Relaxed structures from a DFT study of the reaction O-H* + SnMe4 → O-SnMe3* + CH4 (first ligand exchange) on amorphous InGaZnO4 with 6.9 OH per nm²

They can include metastable forms, forms that only their symmetry keeps from distorting, and reference structures, such as a clean host or a free molecule. Many lattices were held, and may come from another functional. Learned potentials proposed many of the starting structures, and made any amorphous part.

A slab (4 C, 12 Ga, 26 H, 12 In, 55 O, 1 Sn and 12 Zn atoms), relaxed in r2SCAN+rVV10 with the first 49 atoms held:
122
Lattice="10.829 0 0 0.3179 10.7511 0 0 0 30" pbc="T T F"
H 6.159 1.301 6.038
H 9.985 6.903 6
O 6.706 1.677 6.732
H 1.831 8.44 6.737
O 10.09 6.826 6.95
O 8.868 9.608 7.05
H 6.772 5.285 7.134
O 2.513 8.651 7.381
H 3.297 10.146 7.561
Zn 3.717 7.121 7.902
Zn 6.086 3.032 8.03
O 6.423 4.947 7.963
O 2.601 5.678 8.016
In 7.698 0.346 8.124
Zn 0.766 6.134 8.088
Ga 9.493 8.29 8.071
O 3.888 10.652 8.162
O 5.386 7.717 8.442
O 4.489 2.702 9.114
O 0.259 7.92 9.051
O 1.716 3.176 9.243
Zn 1.709 9.127 9.236
Ga 4.83 9.322 9.173
O 7.258 2.042 9.269
In 2.622 1.39 9.402
H 9.552 5.044 9.396
O 10.501 5.272 9.447
O 6.345 10.305 9.376
O 8.415 7.617 9.45
In 3.377 4.463 9.578
In 6.727 6.307 9.645
O 9.246 10.389 9.787
O 0.994 0.127 9.881
O 3.435 8.629 10.243
In 5.629 1.426 10.6
O 8.09 4.944 10.619
O 4.987 5.459 10.582
Ga 10.218 0.599 10.681
O 9.913 2.411 10.734
Zn 8.079 2.971 10.749
In 10.23 7.105 10.838
In 7.68 9.351 10.783
In 0.573 3.853 10.89
O 3.678 0.929 11.12
O 2.184 5.177 11.183
Zn 4.381 7.154 11.381
O 6.287 7.765 11.385
O 6.467 2.804 11.964
Zn 2.419 8.977 11.968
O 0.565 8.513 11.879
O 6.585 0.073 11.979
O 1.536 2.362 12.124
O 10.4 5.534 12.22
Zn 5.667 4.577 12.299
Ga 8.672 4.974 12.444
O 8.77 8.314 12.443
O 9.946 0.353 12.528
Ga 2.891 1.187 12.868
O 3.3 7.315 12.906
Ga 7.12 7.545 13.097
Ga 10.276 9.342 13.089
O 8.9 3.303 13.236
O 7.173 5.711 13.23
In 2.29 5.427 13.283
O 3.05 10.097 13.336
In 10.749 2.183 13.46
In 6.55 1.264 13.603
O 4.25 4.607 13.663
O 4.451 1.631 13.883
O 6.005 8.483 14.219
Zn 4.1 8.598 14.164
O 1.634 1.336 14.461
O 0.943 4.063 14.541
Ga 4.705 3.227 14.765
O 1.31 6.601 14.822
O 10.816 9.642 14.831
O 6.585 2.943 15.024
O 7.44 0.048 15.079
Ga 8.394 3.358 15.05
Zn 1.905 10.289 15.184
H 1.868 7.274 15.276
O 8.406 7.91 15.44
O 9.75 2.116 15.479
Ga 7.059 9.175 15.582
O 9.097 4.928 15.654
O 2.89 8.662 15.735
Zn 9.234 0.316 15.772
Ga 0.211 5.354 15.772
In 1.474 2.539 16.121
Zn 10.33 8.421 16.227
O 3.592 3.152 16.274
H 4.75 5.814 16.498
Ga 8.521 6.433 16.575
H 3.326 8.684 16.595
H 3.613 3.981 16.778
O 1.419 0.641 17.024
O 10.358 6.697 16.975
O 0.982 4.277 17.201
O 6.165 9.065 17.171
H 3.182 5.851 17.375
O 9.978 10.028 17.372
C 4.268 5.955 17.471
H 0.65 0.382 17.554
H 6.319 2.757 17.551
H 6.057 9.915 17.609
O 7.236 6.382 17.824
H 4.481 6.984 17.774
H 6.801 7.254 17.826
H 0.562 4.337 18.065
H 9.328 9.935 18.074
H 7.553 3.818 18.282
C 6.616 3.287 18.458
H 3.135 2.75 19.028
Sn 5.095 4.698 19.05
H 6.761 2.561 19.263
C 3.415 3.512 19.761
H 2.553 4.158 19.948
H 6.697 6.376 20.459
H 3.672 3.007 20.695
C 5.724 5.94 20.687
H 4.999 6.742 20.844
H 5.794 5.352 21.604

A slab (4 C, 12 Ga, 26 H, 12 In, 55 O, 1 Sn and 12 Zn atoms), relaxed in r2SCAN+rVV10 with the first 49 atoms held:
122
Lattice="10.829 0 0 0.3179 10.7511 0 0 0 30" pbc="T T F"
H 6.159 1.301 6.038
H 9.985 6.903 6
O 6.706 1.677 6.732
H 1.831 8.44 6.737
O 10.09 6.826 6.95
O 8.868 9.608 7.05
H 6.772 5.285 7.134
O 2.513 8.651 7.381
H 3.297 10.146 7.561
Zn 3.717 7.121 7.902
Zn 6.086 3.032 8.03
O 6.423 4.947 7.963
O 2.601 5.678 8.016
In 7.698 0.346 8.124
Zn 0.766 6.134 8.088
Ga 9.493 8.29 8.071
O 3.888 10.652 8.162
O 5.386 7.717 8.442
O 4.489 2.702 9.114
O 0.259 7.92 9.051
O 1.716 3.176 9.243
Zn 1.709 9.127 9.236
Ga 4.83 9.322 9.173
O 7.258 2.042 9.269
In 2.622 1.39 9.402
H 9.552 5.044 9.396
O 10.501 5.272 9.447
O 6.345 10.305 9.376
O 8.415 7.617 9.45
In 3.377 4.463 9.578
In 6.727 6.307 9.645
O 9.246 10.389 9.787
O 0.994 0.127 9.881
O 3.435 8.629 10.243
In 5.629 1.426 10.6
O 8.09 4.944 10.619
O 4.987 5.459 10.582
Ga 10.218 0.599 10.681
O 9.913 2.411 10.734
Zn 8.079 2.971 10.749
In 10.23 7.105 10.838
In 7.68 9.351 10.783
In 0.573 3.853 10.89
O 3.678 0.929 11.12
O 2.184 5.177 11.183
Zn 4.381 7.154 11.381
O 6.287 7.765 11.385
O 6.467 2.804 11.964
Zn 2.419 8.977 11.968
O 0.56 8.511 11.886
O 6.591 0.073 11.979
O 1.533 2.365 12.131
O 10.403 5.543 12.22
Zn 5.652 4.557 12.318
Ga 8.671 4.988 12.439
O 9.959 0.351 12.534
O 8.758 8.313 12.488
Ga 2.899 1.193 12.871
O 3.323 7.318 12.919
Ga 7.089 7.545 13.077
Ga 10.28 9.342 13.104
O 8.918 3.323 13.221
O 7.167 5.715 13.232
In 2.305 5.432 13.284
O 3.034 10.105 13.327
In 10.759 2.184 13.483
In 6.559 1.266 13.606
O 4.225 4.542 13.668
O 4.467 1.621 13.877
O 6.016 8.468 14.23
Zn 4.095 8.636 14.171
O 1.651 1.343 14.468
O 1.009 4.073 14.564
Ga 4.704 3.201 14.819
O 1.315 6.618 14.816
O 10.777 9.617 14.866
O 6.603 2.966 15.005
Ga 8.408 3.397 15.031
O 7.416 0.033 15.098
Zn 1.875 10.309 15.212
H 4.895 6.348 15.348
H 1.852 7.298 15.278
O 9.72 2.122 15.453
O 9.131 4.974 15.628
Ga 6.94 9.214 15.659
Zn 9.213 0.325 15.761
Ga 0.247 5.365 15.783
O 2.902 8.72 15.754
O 8.279 7.972 15.901
In 1.628 2.584 16.112
Zn 10.27 8.463 16.34
O 3.74 3.014 16.405
C 4.72 6.172 16.409
H 3.685 5.861 16.562
H 3.432 8.84 16.554
H 5.399 5.386 16.747
Ga 8.578 6.36 16.757
O 1.387 0.695 17.026
O 10.419 6.702 17.014
H 4.921 7.082 16.978
O 5.713 9.411 17.003
H 6.864 1.733 17.249
O 0.985 4.266 17.227
O 10.011 10.129 17.42
H 5.719 10.307 17.354
H 0.574 0.472 17.507
H 7.186 3.401 17.836
C 6.683 2.455 18.048
H 0.449 4.259 18.027
O 7.507 5.807 18.095
H 9.347 10.064 18.112
Sn 4.579 2.801 18.271
H 6.861 6.491 18.304
H 3.472 0.295 18.355
H 3.1 4.976 18.866
H 7.049 2.062 19.001
C 3.667 1.051 19.116
C 4.011 4.58 19.316
H 4.803 5.326 19.252
H 2.714 1.302 19.583
H 4.345 0.652 19.876
H 3.824 4.338 20.365

A slab (4 C, 12 Ga, 26 H, 12 In, 55 O, 1 Sn and 12 Zn atoms), relaxed in r2SCAN+rVV10 with the first 49 atoms held:
122
Lattice="10.829 0 0 0.3179 10.7511 0 0 0 30" pbc="T T F"
H 6.159 1.301 6.038
H 9.985 6.903 6
O 6.706 1.677 6.732
H 1.831 8.44 6.737
O 10.09 6.826 6.95
O 8.868 9.608 7.05
H 6.772 5.285 7.134
O 2.513 8.651 7.381
H 3.297 10.146 7.561
Zn 3.717 7.121 7.902
Zn 6.086 3.032 8.03
O 6.423 4.947 7.963
O 2.601 5.678 8.016
In 7.698 0.346 8.124
Zn 0.766 6.134 8.088
Ga 9.493 8.29 8.071
O 3.888 10.652 8.162
O 5.386 7.717 8.442
O 4.489 2.702 9.114
O 0.259 7.92 9.051
O 1.716 3.176 9.243
Zn 1.709 9.127 9.236
Ga 4.83 9.322 9.173
O 7.258 2.042 9.269
In 2.622 1.39 9.402
H 9.552 5.044 9.396
O 10.501 5.272 9.447
O 6.345 10.305 9.376
O 8.415 7.617 9.45
In 3.377 4.463 9.578
In 6.727 6.307 9.645
O 9.246 10.389 9.787
O 0.994 0.127 9.881
O 3.435 8.629 10.243
In 5.629 1.426 10.6
O 8.09 4.944 10.619
O 4.987 5.459 10.582
Ga 10.218 0.599 10.681
O 9.913 2.411 10.734
Zn 8.079 2.971 10.749
In 10.23 7.105 10.838
In 7.68 9.351 10.783
In 0.573 3.853 10.89
O 3.678 0.929 11.12
O 2.184 5.177 11.183
Zn 4.381 7.154 11.381
O 6.287 7.765 11.385
O 6.467 2.804 11.964
Zn 2.419 8.977 11.968
O 0.555 8.514 11.889
O 6.586 0.072 11.982
O 1.541 2.362 12.125
O 10.402 5.536 12.216
Zn 5.662 4.566 12.299
Ga 8.675 4.978 12.444
O 9.954 0.347 12.534
O 8.756 8.307 12.493
Ga 2.897 1.191 12.876
O 3.316 7.322 12.909
Ga 7.085 7.535 13.073
Ga 10.275 9.34 13.114
O 8.9 3.299 13.22
O 7.169 5.707 13.224
In 2.313 5.427 13.278
O 3.049 10.105 13.325
In 10.751 2.187 13.456
In 6.56 1.266 13.612
O 4.25 4.578 13.657
O 4.461 1.635 13.899
O 6.026 8.436 14.249
Zn 4.106 8.623 14.167
O 1.616 1.326 14.466
O 0.975 4.073 14.531
Ga 4.725 3.231 14.794
O 1.336 6.616 14.805
O 10.759 9.603 14.88
O 6.608 2.95 15.041
Ga 8.412 3.407 15.039
O 7.44 0.013 15.067
Zn 1.872 10.291 15.212
H 1.857 7.311 15.267
O 9.745 2.145 15.48
O 9.125 5.023 15.53
Ga 0.232 5.386 15.738
O 2.897 8.698 15.732
Ga 6.911 9.237 15.679
Zn 9.217 0.336 15.76
In 1.476 2.552 16.117
H 3.757 5.928 16.093
O 8.225 8.01 16.063
O 3.614 3.102 16.308
H 5.138 7.009 16.292
Zn 10.227 8.485 16.392
H 3.438 8.845 16.521
H 5.336 5.312 16.71
C 4.626 6.145 16.719
Ga 8.56 6.329 16.755
H 3.714 3.842 16.921
O 5.587 9.503 16.914
O 1.42 0.667 17.042
O 10.402 6.699 16.993
H 5.472 10.437 17.118
O 0.971 4.296 17.192
O 10.035 10.169 17.433
H 0.626 0.41 17.539
H 0.474 4.351 18.015
O 7.546 5.526 17.997
H 9.39 10.13 18.145
H 1.497 7.417 18.269
H 7.077 6.164 18.545
H 2.526 8.841 18.583
Sn 4.045 6.561 18.759
C 2.302 7.817 18.89
H 6.221 8.165 19.144
H 2.785 4.161 19.209
H 4.52 3.992 19.56
C 3.649 4.642 19.674
C 5.661 7.523 19.828
H 1.963 7.838 19.929
H 6.327 6.807 20.317
H 5.23 8.158 20.606
H 3.444 4.759 20.74

A slab (4 C, 12 Ga, 26 H, 12 In, 55 O, 1 Sn and 12 Zn atoms), relaxed in r2SCAN+rVV10 with the first 49 atoms held:
122
Lattice="10.829 0 0 0.3179 10.7511 0 0 0 30" pbc="T T F"
H 6.159 1.301 6.038
H 9.985 6.903 6
O 6.706 1.677 6.732
H 1.831 8.44 6.737
O 10.09 6.826 6.95
O 8.868 9.608 7.05
H 6.772 5.285 7.134
O 2.513 8.651 7.381
H 3.297 10.146 7.561
Zn 3.717 7.121 7.902
Zn 6.086 3.032 8.03
O 6.423 4.947 7.963
O 2.601 5.678 8.016
In 7.698 0.346 8.124
Zn 0.766 6.134 8.088
Ga 9.493 8.29 8.071
O 3.888 10.652 8.162
O 5.386 7.717 8.442
O 4.489 2.702 9.114
O 0.259 7.92 9.051
O 1.716 3.176 9.243
Zn 1.709 9.127 9.236
Ga 4.83 9.322 9.173
O 7.258 2.042 9.269
In 2.622 1.39 9.402
H 9.552 5.044 9.396
O 10.501 5.272 9.447
O 6.345 10.305 9.376
O 8.415 7.617 9.45
In 3.377 4.463 9.578
In 6.727 6.307 9.645
O 9.246 10.389 9.787
O 0.994 0.127 9.881
O 3.435 8.629 10.243
In 5.629 1.426 10.6
O 8.09 4.944 10.619
O 4.987 5.459 10.582
Ga 10.218 0.599 10.681
O 9.913 2.411 10.734
Zn 8.079 2.971 10.749
In 10.23 7.105 10.838
In 7.68 9.351 10.783
In 0.573 3.853 10.89
O 3.678 0.929 11.12
O 2.184 5.177 11.183
Zn 4.381 7.154 11.381
O 6.287 7.765 11.385
O 6.467 2.804 11.964
Zn 2.419 8.977 11.968
O 0.564 8.514 11.878
O 6.583 0.072 11.979
O 1.538 2.362 12.124
O 10.401 5.534 12.22
Zn 5.667 4.576 12.299
Ga 8.673 4.975 12.444
O 8.77 8.316 12.443
O 9.946 0.355 12.528
Ga 2.894 1.189 12.869
O 3.303 7.317 12.907
Ga 7.12 7.546 13.097
Ga 10.275 9.343 13.089
O 8.904 3.305 13.237
O 7.174 5.711 13.231
In 2.293 5.429 13.281
O 3.05 10.099 13.335
In 10.752 2.184 13.462
In 6.554 1.265 13.603
O 4.251 4.605 13.664
O 4.457 1.63 13.881
O 6.007 8.482 14.224
Zn 4.101 8.601 14.164
O 1.638 1.339 14.461
O 0.949 4.064 14.543
Ga 4.71 3.226 14.765
O 1.308 6.605 14.813
O 10.816 9.646 14.83
O 6.59 2.945 15.024
O 7.442 0.048 15.078
Ga 8.399 3.361 15.051
Zn 1.903 10.294 15.183
H 1.866 7.28 15.265
O 8.412 7.907 15.438
O 9.753 2.118 15.48
Ga 7.067 9.173 15.583
O 9.102 4.928 15.662
O 2.885 8.665 15.73
Zn 9.234 0.319 15.774
Ga 0.219 5.357 15.772
In 1.484 2.542 16.122
Zn 10.333 8.426 16.227
O 3.602 3.143 16.277
H 4.79 5.794 16.39
Ga 8.534 6.437 16.581
H 3.311 8.681 16.595
H 3.629 3.965 16.79
O 1.418 0.645 17.024
O 10.372 6.702 16.975
O 0.993 4.282 17.201
O 6.192 9.071 17.184
H 3.225 5.865 17.269
C 4.312 5.973 17.359
O 9.976 10.029 17.373
H 6.366 2.815 17.53
H 0.648 0.387 17.553
H 4.526 7.013 17.62
H 6.072 9.927 17.608
O 7.256 6.403 17.84
H 6.836 7.282 17.847
H 0.586 4.35 18.07
H 9.323 9.934 18.073
H 7.607 3.834 18.308
C 6.646 3.335 18.449
H 3.17 2.854 19.049
Sn 5.149 4.791 18.99
H 6.74 2.602 19.254
C 3.462 3.641 19.75
H 2.607 4.3 19.922
H 5.565 7.139 20.292
C 5.778 6.105 20.572
H 3.724 3.167 20.7
H 6.854 6.007 20.724
H 5.255 5.874 21.501
